Relaxed structures: amorphous Nd0.8Sc0.2O1.5 on GaN

The learned potential PET-MAD made the insulator by melting and quenching. DFT then relaxed each cell, the stacks only partly.

A periodic stack with two interfaces, and hydrogen caps where the channel is cut (Ga120H18N120Nd32O69Sc8), relaxed in r2SCAN:
367
Lattice="9.5674 5.5237 0 -9.5674 5.5237 0 0 0 47.2047" pbc="T T T"
Ga -1.643 8.251 0.053
Ga 0.016 5.539 0.326
Ga 0 11.037 0.336
N -4.798 4.584 0.546
N -0.02 1.848 0.625
N -3.2 1.855 0.614
N 3.133 1.876 0.589
N -1.593 4.591 0.6
N 1.624 4.626 0.644
N 4.823 4.584 0.638
N 3.195 7.363 0.603
N 1.594 10.06 0.56
N -3.233 7.323 0.652
N -0.022 7.377 0.7
N -1.606 10.118 0.656
Ga 3.185 1.85 2.542
Ga -4.784 4.593 2.519
Ga 3.199 7.367 2.544
Ga -0.003 1.868 2.6
Ga -1.617 4.595 2.591
Ga 1.622 4.598 2.607
Ga 4.791 4.597 2.566
Ga 7.948 4.599 2.622
Ga -3.208 7.353 2.578
Ga 0.002 7.385 2.635
Ga 6.367 7.369 2.55
Ga 1.62 10.104 2.58
N 0 0 3.237
N -4.784 2.762 3.237
N -1.595 2.762 3.237
N 1.595 2.762 3.237
N 4.784 2.762 3.237
N -6.378 5.524 3.237
N -3.189 5.524 3.237
N 0 5.524 3.237
N 3.189 5.524 3.237
N 6.378 5.524 3.237
N -1.595 8.286 3.237
N 1.595 8.286 3.237
Ga 0 0 5.194
Ga -4.784 2.762 5.194
Ga -1.595 2.762 5.194
Ga 1.595 2.762 5.194
Ga 4.784 2.762 5.194
Ga -6.378 5.524 5.194
Ga -3.189 5.524 5.194
Ga 0 5.524 5.194
Ga 3.189 5.524 5.194
Ga 6.378 5.524 5.194
Ga -1.595 8.286 5.194
Ga 1.595 8.286 5.194
N -3.189 1.841 5.835
N 0 1.841 5.835
N 3.189 1.841 5.835
N -7.973 4.603 5.835
N -4.784 4.603 5.835
N -1.595 4.603 5.835
N 1.595 4.603 5.835
N 4.784 4.603 5.835
N 7.973 4.603 5.835
N -3.189 7.365 5.835
N 0 7.365 5.835
N 3.189 7.365 5.835
Ga -3.189 1.841 7.792
Ga 0 1.841 7.792
Ga 3.189 1.841 7.792
Ga -7.973 4.603 7.792
Ga -4.784 4.603 7.792
Ga -1.595 4.603 7.792
Ga 1.595 4.603 7.792
Ga 4.784 4.603 7.792
Ga 7.973 4.603 7.792
Ga -3.189 7.365 7.792
Ga 0 7.365 7.792
Ga 3.189 7.365 7.792
N 0 0 8.432
N -4.784 2.762 8.432
N -1.595 2.762 8.432
N 1.595 2.762 8.432
N 4.784 2.762 8.432
N -6.378 5.524 8.432
N -3.189 5.524 8.432
N 0 5.524 8.432
N 3.189 5.524 8.432
N 6.378 5.524 8.432
N -1.595 8.286 8.432
N 1.595 8.286 8.432
Ga 0 0 10.389
Ga -4.784 2.762 10.389
Ga -1.595 2.762 10.389
Ga 1.595 2.762 10.389
Ga 4.784 2.762 10.389
Ga -6.378 5.524 10.389
Ga -3.189 5.524 10.389
Ga 0 5.524 10.389
Ga 3.189 5.524 10.389
Ga 6.378 5.524 10.389
Ga -1.595 8.286 10.389
Ga 1.595 8.286 10.389
N -3.189 1.841 11.029
N 0 1.841 11.029
N 3.189 1.841 11.029
N -7.973 4.603 11.029
N -4.784 4.603 11.029
N -1.595 4.603 11.029
N 1.595 4.603 11.029
N 4.784 4.603 11.029
N 7.973 4.603 11.029
N -3.189 7.365 11.029
N 0 7.365 11.029
N 3.189 7.365 11.029
H -3.189 1.841 12.049
H 0 1.841 12.049
H 3.189 1.841 12.049
H -7.973 4.603 12.049
H -1.595 4.603 12.049
H 4.784 4.603 12.049
H -3.189 7.365 12.049
H 0 7.365 12.049
H 3.189 7.365 12.049
H -3.189 1.841 16.009
H 0 1.841 16.009
H 3.189 1.841 16.009
H -7.973 4.603 16.009
H -1.595 4.603 16.009
H 4.784 4.603 16.009
H -3.189 7.365 16.009
H 0 7.365 16.009
H 3.189 7.365 16.009
N -3.189 1.841 17.029
N 0 1.841 17.029
N 3.189 1.841 17.029
N -7.973 4.603 17.029
N -4.784 4.603 17.029
N -1.595 4.603 17.029
N 1.595 4.603 17.029
N 4.784 4.603 17.029
N 7.973 4.603 17.029
N -3.189 7.365 17.029
N 0 7.365 17.029
N 3.189 7.365 17.029
Ga 0 0 17.669
Ga -4.784 2.762 17.669
Ga -1.595 2.762 17.669
Ga 1.595 2.762 17.669
Ga 4.784 2.762 17.669
Ga -6.378 5.524 17.669
Ga -3.189 5.524 17.669
Ga 0 5.524 17.669
Ga 3.189 5.524 17.669
Ga 6.378 5.524 17.669
Ga -1.595 8.286 17.669
Ga 1.595 8.286 17.669
N 0 0 19.626
N -4.784 2.762 19.626
N -1.595 2.762 19.626
N 1.595 2.762 19.626
N 4.784 2.762 19.626
N -6.378 5.524 19.626
N -3.189 5.524 19.626
N 0 5.524 19.626
N 3.189 5.524 19.626
N 6.378 5.524 19.626
N -1.595 8.286 19.626
N 1.595 8.286 19.626
Ga -3.189 1.841 20.266
Ga 0 1.841 20.266
Ga 3.189 1.841 20.266
Ga -7.973 4.603 20.266
Ga -4.784 4.603 20.266
Ga -1.595 4.603 20.266
Ga 1.595 4.603 20.266
Ga 4.784 4.603 20.266
Ga 7.973 4.603 20.266
Ga -3.189 7.365 20.266
Ga 0 7.365 20.266
Ga 3.189 7.365 20.266
N -3.189 1.841 22.223
N 0 1.841 22.223
N 3.189 1.841 22.223
N -7.973 4.603 22.223
N -4.784 4.603 22.223
N -1.595 4.603 22.223
N 1.595 4.603 22.223
N 4.784 4.603 22.223
N 7.973 4.603 22.223
N -3.189 7.365 22.223
N 0 7.365 22.223
N 3.189 7.365 22.223
Ga 0 0 22.863
Ga -4.784 2.762 22.863
Ga -1.595 2.762 22.863
Ga 1.595 2.762 22.863
Ga 4.784 2.762 22.863
Ga -6.378 5.524 22.863
Ga -3.189 5.524 22.863
Ga 0 5.524 22.863
Ga 3.189 5.524 22.863
Ga 6.378 5.524 22.863
Ga -1.595 8.286 22.863
Ga 1.595 8.286 22.863
N 0 0 24.82
N -4.784 2.762 24.82
N -1.595 2.762 24.82
N 1.595 2.762 24.82
N 4.784 2.762 24.82
N -6.378 5.524 24.82
N -3.189 5.524 24.82
N 0 5.524 24.82
N 3.189 5.524 24.82
N 6.378 5.524 24.82
N -1.595 8.286 24.82
N 1.595 8.286 24.82
Ga -3.18 1.874 25.43
Ga 1.57 4.582 25.44
Ga 4.782 4.579 25.375
Ga 3.182 7.401 25.399
Ga 0.002 1.841 25.519
Ga -7.974 4.609 25.535
Ga -4.785 4.618 25.497
Ga -1.601 4.604 25.487
Ga -6.373 7.354 25.529
Ga -3.189 7.367 25.54
Ga 0 7.362 25.511
Ga -1.555 10.107 25.458
N 3.179 7.415 27.322
N -3.151 1.855 27.392
N -4.771 4.598 27.435
N -1.59 4.596 27.418
N 1.62 4.585 27.42
N 4.78 4.621 27.355
N 0.024 1.856 27.469
N -6.343 7.345 27.483
N -0.007 7.341 27.466
N -3.199 7.398 27.517
N -1.567 10.117 27.45
N 1.565 10.126 27.502
Ga 3.19 5.588 27.647
Ga 6.399 5.528 27.656
Ga -4.779 2.764 28.043
Ga -1.555 2.781 28.149
Ga -3.183 5.505 28.141
Ga -0.001 5.472 28.079
Ga 1.601 8.272 28.137
Ga -0.001 0.041 28.231
Ga 1.632 2.731 28.172
Ga 4.759 2.814 28.207
Ga -6.361 5.483 28.198
Ga -1.58 8.282 28.192
O 4.665 7.809 29.754
O 0.117 5.254 29.922
O -3.081 5.472 29.948
O 1.726 7.866 29.91
O -0.265 0.211 30.037
O -1.762 2.809 29.951
O 1.81 2.832 29.968
O 4.761 3.342 29.962
O -6.362 5.269 29.999
O -1.358 8.386 30.03
Sc 0.116 6.992 30.814
Nd 2.565 4.716 31.124
Nd 6.283 6.897 31.098
Sc -1.823 4.415 31.195
Nd -3.777 7.258 31.354
Nd -7.552 6.633 31.531
Nd 3.398 8.858 31.459
Nd -0.812 9.97 31.731
O -1.545 6.447 31.926
O 4.134 6.355 31.994
O -3.414 3.329 32.133
O 1.35 9.806 32.173
O 1.246 6.435 32.429
O -5.525 6.388 32.58
O 2.584 3.475 32.911
O 7.329 5.838 32.972
O -0.869 4.078 33.151
O -3.396 8.316 33.328
O 0.914 1.038 33.642
Nd -0.543 6.352 33.925
Nd 3.425 6.337 34.113
O 3.305 8.62 34.102
Nd -2.599 2.92 34.281
Nd 0.856 3.125 34.454
Nd -5.267 7.578 34.608
Nd 1.495 10.092 34.567
O -0.403 8.576 34.695
Nd 6.86 4.333 34.851
O 4.499 4.484 35.33
O 1.249 5.533 35.35
O -3.554 4.528 35.528
O 5.409 7.262 35.503
O -6.211 5.353 35.926
Sc -5.286 3.46 35.99
O 2.416 2.709 36.109
O -0.989 2.883 36.237
O -3.462 7.77 36.254
Nd 2.862 4.932 36.95
O 2.698 7.536 36.876
O 0.645 10.179 36.902
Nd 0.441 7.8 36.969
O 7.318 5.048 37.058
Nd -3.374 5.828 37.443
Nd -2.885 1.682 37.645
Nd -7.311 6.481 37.57
O -0.956 5.97 37.665
Sc -0.36 4.068 37.798
O -4.455 3.43 38.071
Nd 5.699 3.671 38.184
O 4.513 5.825 38.43
O -5.223 7.001 38.438
Sc -0.704 10.345 38.509
O 1.48 4.013 38.64
O -1.563 3.267 39.136
O -1.845 8.735 39.123
Nd 3.328 7.736 39.175
O 1.001 8.325 39.209
O -8.756 5.947 39.381
O 7.612 6.11 39.58
O -2.934 6.045 40.143
O 4.85 3.658 40.414
Nd -0.786 7.25 40.511
Nd -3.3 3.926 40.587
O -5.587 4.199 40.616
Nd -0.242 1.934 40.825
Nd -5.054 6.973 40.797
Nd 2.501 4.44 40.946
Nd 1.733 10.043 41.147
O 2.434 6.63 41.195
Nd 6.764 4.93 41.456
O -0.47 9.272 41.608
O 2.173 1.348 41.692
O 0.279 3.973 41.853
O -1.524 1.133 42.534
O -2.968 3.652 42.847
O 5.246 6.22 42.938
O 3.354 4.149 43.032
O -4.658 6.572 43.024
O -1.131 6.705 43.047
O -2.992 9.065 43.221
O 2.309 9.123 43.16
Nd 3.007 6.861 43.637
Nd -0.949 4.418 43.757
Nd 2.735 2.135 43.939
Nd -5.103 4.507 43.928
Nd -0.21 8.663 43.868
Sc -2.871 1.721 44.008
Sc -3.105 7.291 44.176
Sc 5.064 4.556 44.269
O -3.117 5.501 45.247
O 4.781 8.129 45.179
O -1.688 2.791 45.288
O 1.202 3.086 45.311
O 6.521 5.625 45.331
O -6.498 5.713 45.313
O 1.352 7.632 45.327
O -4.731 8.257 45.299
O 3.524 5.444 45.376
O -1.696 8.167 45.476
Ga 4.779 8.242 47.038
Ga -1.621 2.742 47.092
Ga 1.535 2.815 47.072
Ga -3.198 5.514 47.081
Ga 3.247 5.523 47.146
Ga 6.384 5.545 47.142
Ga -6.394 5.555 47.114
Ga 1.58 8.16 47.065
Ga -4.795 8.276 47.153

A periodic stack with two interfaces, and hydrogen caps where the channel is cut (Ga120H18N120Nd32O69Sc8), relaxed in r2SCAN:
367
Lattice="9.5674 5.5237 0 -9.5674 5.5237 0 0 0 48.8665" pbc="T T T"
Ga 1.564 8.217 0.062
Ga -0.017 5.559 0.305
Ga 3.187 5.546 0.419
N -4.823 4.609 0.48
N -3.242 7.417 0.535
N 3.071 1.827 0.589
N -0.058 1.908 0.648
N -1.643 4.646 0.592
N 4.759 4.576 0.629
N 7.957 4.639 0.604
N 6.34 7.313 0.61
N 1.532 10.108 0.568
N -0.061 7.381 0.729
N 3.185 7.386 0.732
N 1.575 4.659 0.765
Ga -7.98 4.616 2.539
Ga -4.792 4.611 2.495
Ga 7.974 4.612 2.545
Ga 6.372 7.349 2.547
Ga -6.391 7.355 2.541
Ga -3.193 7.369 2.512
Ga -0.012 1.845 2.573
Ga -1.626 4.597 2.583
Ga 4.816 4.583 2.604
Ga -0.013 7.385 2.649
Ga 1.587 4.591 2.703
Ga 3.195 7.394 2.661
N 0 0 3.237
N -4.784 2.762 3.237
N -1.595 2.762 3.237
N 1.595 2.762 3.237
N 4.784 2.762 3.237
N -6.378 5.524 3.237
N -3.189 5.524 3.237
N 0 5.524 3.237
N 3.189 5.524 3.237
N 6.378 5.524 3.237
N -1.595 8.286 3.237
N 1.595 8.286 3.237
Ga 0 0 5.194
Ga -4.784 2.762 5.194
Ga -1.595 2.762 5.194
Ga 1.595 2.762 5.194
Ga 4.784 2.762 5.194
Ga -6.378 5.524 5.194
Ga -3.189 5.524 5.194
Ga 0 5.524 5.194
Ga 3.189 5.524 5.194
Ga 6.378 5.524 5.194
Ga -1.595 8.286 5.194
Ga 1.595 8.286 5.194
N -3.189 1.841 5.835
N 0 1.841 5.835
N 3.189 1.841 5.835
N -7.973 4.603 5.835
N -4.784 4.603 5.835
N -1.595 4.603 5.835
N 1.595 4.603 5.835
N 4.784 4.603 5.835
N 7.973 4.603 5.835
N -3.189 7.365 5.835
N 0 7.365 5.835
N 3.189 7.365 5.835
Ga -3.189 1.841 7.792
Ga 0 1.841 7.792
Ga 3.189 1.841 7.792
Ga -7.973 4.603 7.792
Ga -4.784 4.603 7.792
Ga -1.595 4.603 7.792
Ga 1.595 4.603 7.792
Ga 4.784 4.603 7.792
Ga 7.973 4.603 7.792
Ga -3.189 7.365 7.792
Ga 0 7.365 7.792
Ga 3.189 7.365 7.792
N 0 0 8.432
N -4.784 2.762 8.432
N -1.595 2.762 8.432
N 1.595 2.762 8.432
N 4.784 2.762 8.432
N -6.378 5.524 8.432
N -3.189 5.524 8.432
N 0 5.524 8.432
N 3.189 5.524 8.432
N 6.378 5.524 8.432
N -1.595 8.286 8.432
N 1.595 8.286 8.432
Ga 0 0 10.389
Ga -4.784 2.762 10.389
Ga -1.595 2.762 10.389
Ga 1.595 2.762 10.389
Ga 4.784 2.762 10.389
Ga -6.378 5.524 10.389
Ga -3.189 5.524 10.389
Ga 0 5.524 10.389
Ga 3.189 5.524 10.389
Ga 6.378 5.524 10.389
Ga -1.595 8.286 10.389
Ga 1.595 8.286 10.389
N -3.189 1.841 11.029
N 0 1.841 11.029
N 3.189 1.841 11.029
N -7.973 4.603 11.029
N -4.784 4.603 11.029
N -1.595 4.603 11.029
N 1.595 4.603 11.029
N 4.784 4.603 11.029
N 7.973 4.603 11.029
N -3.189 7.365 11.029
N 0 7.365 11.029
N 3.189 7.365 11.029
H -3.189 1.841 12.049
H 0 1.841 12.049
H 3.189 1.841 12.049
H -7.973 4.603 12.049
H -1.595 4.603 12.049
H 4.784 4.603 12.049
H -3.189 7.365 12.049
H 0 7.365 12.049
H 3.189 7.365 12.049
H -3.189 1.841 16.009
H 0 1.841 16.009
H 3.189 1.841 16.009
H -7.973 4.603 16.009
H -1.595 4.603 16.009
H 4.784 4.603 16.009
H -3.189 7.365 16.009
H 0 7.365 16.009
H 3.189 7.365 16.009
N -3.189 1.841 17.029
N 0 1.841 17.029
N 3.189 1.841 17.029
N -7.973 4.603 17.029
N -4.784 4.603 17.029
N -1.595 4.603 17.029
N 1.595 4.603 17.029
N 4.784 4.603 17.029
N 7.973 4.603 17.029
N -3.189 7.365 17.029
N 0 7.365 17.029
N 3.189 7.365 17.029
Ga 0 0 17.669
Ga -4.784 2.762 17.669
Ga -1.595 2.762 17.669
Ga 1.595 2.762 17.669
Ga 4.784 2.762 17.669
Ga -6.378 5.524 17.669
Ga -3.189 5.524 17.669
Ga 0 5.524 17.669
Ga 3.189 5.524 17.669
Ga 6.378 5.524 17.669
Ga -1.595 8.286 17.669
Ga 1.595 8.286 17.669
N 0 0 19.626
N -4.784 2.762 19.626
N -1.595 2.762 19.626
N 1.595 2.762 19.626
N 4.784 2.762 19.626
N -6.378 5.524 19.626
N -3.189 5.524 19.626
N 0 5.524 19.626
N 3.189 5.524 19.626
N 6.378 5.524 19.626
N -1.595 8.286 19.626
N 1.595 8.286 19.626
Ga -3.189 1.841 20.266
Ga 0 1.841 20.266
Ga 3.189 1.841 20.266
Ga -7.973 4.603 20.266
Ga -4.784 4.603 20.266
Ga -1.595 4.603 20.266
Ga 1.595 4.603 20.266
Ga 4.784 4.603 20.266
Ga 7.973 4.603 20.266
Ga -3.189 7.365 20.266
Ga 0 7.365 20.266
Ga 3.189 7.365 20.266
N -3.189 1.841 22.223
N 0 1.841 22.223
N 3.189 1.841 22.223
N -7.973 4.603 22.223
N -4.784 4.603 22.223
N -1.595 4.603 22.223
N 1.595 4.603 22.223
N 4.784 4.603 22.223
N 7.973 4.603 22.223
N -3.189 7.365 22.223
N 0 7.365 22.223
N 3.189 7.365 22.223
Ga 0 0 22.863
Ga -4.784 2.762 22.863
Ga -1.595 2.762 22.863
Ga 1.595 2.762 22.863
Ga 4.784 2.762 22.863
Ga -6.378 5.524 22.863
Ga -3.189 5.524 22.863
Ga 0 5.524 22.863
Ga 3.189 5.524 22.863
Ga 6.378 5.524 22.863
Ga -1.595 8.286 22.863
Ga 1.595 8.286 22.863
N 0 0 24.82
N -4.784 2.762 24.82
N -1.595 2.762 24.82
N 1.595 2.762 24.82
N 4.784 2.762 24.82
N -6.378 5.524 24.82
N -3.189 5.524 24.82
N 0 5.524 24.82
N 3.189 5.524 24.82
N 6.378 5.524 24.82
N -1.595 8.286 24.82
N 1.595 8.286 24.82
Ga -1.64 4.58 25.429
Ga 1.608 4.574 25.366
Ga 4.821 4.579 25.436
Ga -0.001 7.403 25.421
Ga 3.203 7.398 25.442
Ga -3.18 1.845 25.503
Ga -0.008 1.83 25.497
Ga -7.965 4.611 25.536
Ga -4.778 4.623 25.535
Ga 7.977 4.612 25.519
Ga -6.361 7.344 25.504
Ga -3.182 7.361 25.518
N 0.029 1.814 27.43
N -3.12 1.871 27.439
N -1.592 4.589 27.379
N 1.637 4.565 27.386
N 4.824 4.568 27.392
N -6.327 7.31 27.445
N 0.042 7.353 27.385
N 3.27 7.37 27.418
N 7.983 4.615 27.482
N -4.716 4.655 27.485
N -3.135 7.379 27.462
N 1.63 10.068 27.517
Ga 0.013 5.489 27.562
Ga 3.247 5.511 27.668
Ga 1.647 2.683 28.052
Ga -4.669 2.82 28.14
Ga 6.381 5.579 28.145
Ga -4.757 8.247 28.141
Ga 1.65 8.202 28.129
Ga -1.544 8.292 28.134
Ga -1.538 2.782 28.171
Ga -3.105 5.567 28.237
Ga 0.025 11.024 28.167
Ga -6.331 5.489 28.257
O 1.697 2.683 29.848
O -4.686 2.893 29.928
O -1.204 3.069 29.931
O 6.01 5.631 29.911
O 1.669 7.672 29.907
O -1.228 8.238 29.94
O 4.828 2.812 29.95
O -9.457 5.581 30.017
O -2.723 5.627 30.024
O -6.345 5.328 30.093
Nd -0.209 6.221 30.748
Sc 0.128 1.937 30.791
Nd 3.905 6.661 31.091
Nd -3.021 9.285 31.106
Nd 1.618 9.621 31.243
Nd -4.4 4.746 31.435
O 1.901 5.303 31.501
Nd 3.15 2.995 31.656
O 4.668 4.749 32.181
O 3.587 8.553 32.389
O 1.067 2.242 32.512
O -5.253 6.695 32.693
O -0.21 6.926 32.764
O 0.748 10.131 33.265
O -2.821 8.809 33.431
O -3.544 4.472 33.807
Nd 1.516 5.455 33.885
Sc 5.141 4.494 34.17
Nd -0.681 8.568 34.266
Nd 1.503 0.975 34.373
O 3.212 3.79 34.481
Nd -4.076 6.48 34.573
O 5.212 6.368 34.716
Nd 4.148 8.47 34.752
O 1.977 7.348 35.072
O -0.538 1.407 35.33
O 0.017 4.962 35.431
O -5.897 5.291 35.356
Nd -1.572 3.356 35.783
O 5.58 4.018 36.139
O -1.382 7.553 36.158
O 1.959 1.796 36.554
O -3.81 2.666 36.647
Sc 6.013 5.998 36.723
Nd 3.355 3.547 36.87
Nd 0.833 6.782 37.039
O 1.241 10.329 37.142
Sc -6.468 5.794 37.214
Sc -0.053 0.869 37.281
O 7.773 5.296 37.496
O -4.895 7.129 37.706
O -0.957 2.672 37.83
Nd -2.41 8.578 37.922
O 1.827 4.901 37.957
O 4.813 5.84 38.294
O 2.596 7.724 38.6
O -0.277 7.898 38.819
Nd -4.668 2.734 38.851
O -5.903 4.778 38.914
Nd 1.351 9.523 39.318
O 0.96 1.125 39.435
Sc -4.263 5.926 39.573
Sc -0.382 2.584 39.745
Nd 2.903 5.661 39.741
O -2.789 7.225 39.827
O -3.19 4.253 39.991
Nd -0.777 6.195 40.503
O 0.19 4.097 40.9
O -1.457 1.684 41.105
O 4.563 7.526 41.234
O 3.269 3.917 41.263
Nd 2.546 1.568 41.416
O -4.897 6.495 41.374
O 1.409 6.649 41.355
O -2.58 9.537 41.452
O 1.444 10.089 41.653
Sc -3.219 7.65 41.986
Nd -2.997 2.978 42.146
Nd 8.635 5.27 42.258
Nd 5.097 5.013 42.519
O -1.735 6.504 42.453
Nd 2.654 8.147 42.466
Nd 1.444 4.554 42.886
O 6.678 6.447 43.361
O 2.13 2.331 43.462
O 3.259 5.976 43.564
O -3.95 8.62 43.697
O -3.197 3.895 44.289
O -0.789 10.273 44.476
O -0.366 2.618 44.7
O 2.669 8.636 44.741
O 0.806 5.523 44.898
Nd -1.23 4.53 45.527
Nd 7.617 6.6 45.499
Nd 1.674 1.941 45.684
Nd 2.745 6.472 45.727
Nd -4.879 4.213 45.808
Nd -3.312 8.492 45.864
Nd 0.658 9.416 45.971
O -6.727 5.433 46.814
O -3.201 5.689 46.812
O 4.326 2.762 46.949
O 6.295 5.149 46.901
O 0.028 0.389 46.964
O -1.979 2.917 47.033
O 4.504 7.86 47.001
O -1.28 8.375 46.989
O 1.228 3.528 47.169
O 1.469 7.606 47.231
Ga 4.639 2.742 48.741
Ga -6.483 5.526 48.669
Ga 6.348 5.479 48.708
Ga -3.225 5.591 48.658
Ga -0.049 0.095 48.796
Ga -1.665 2.772 48.796
Ga 1.501 2.861 48.843
Ga 4.768 8.217 48.783
Ga -1.583 8.328 48.789
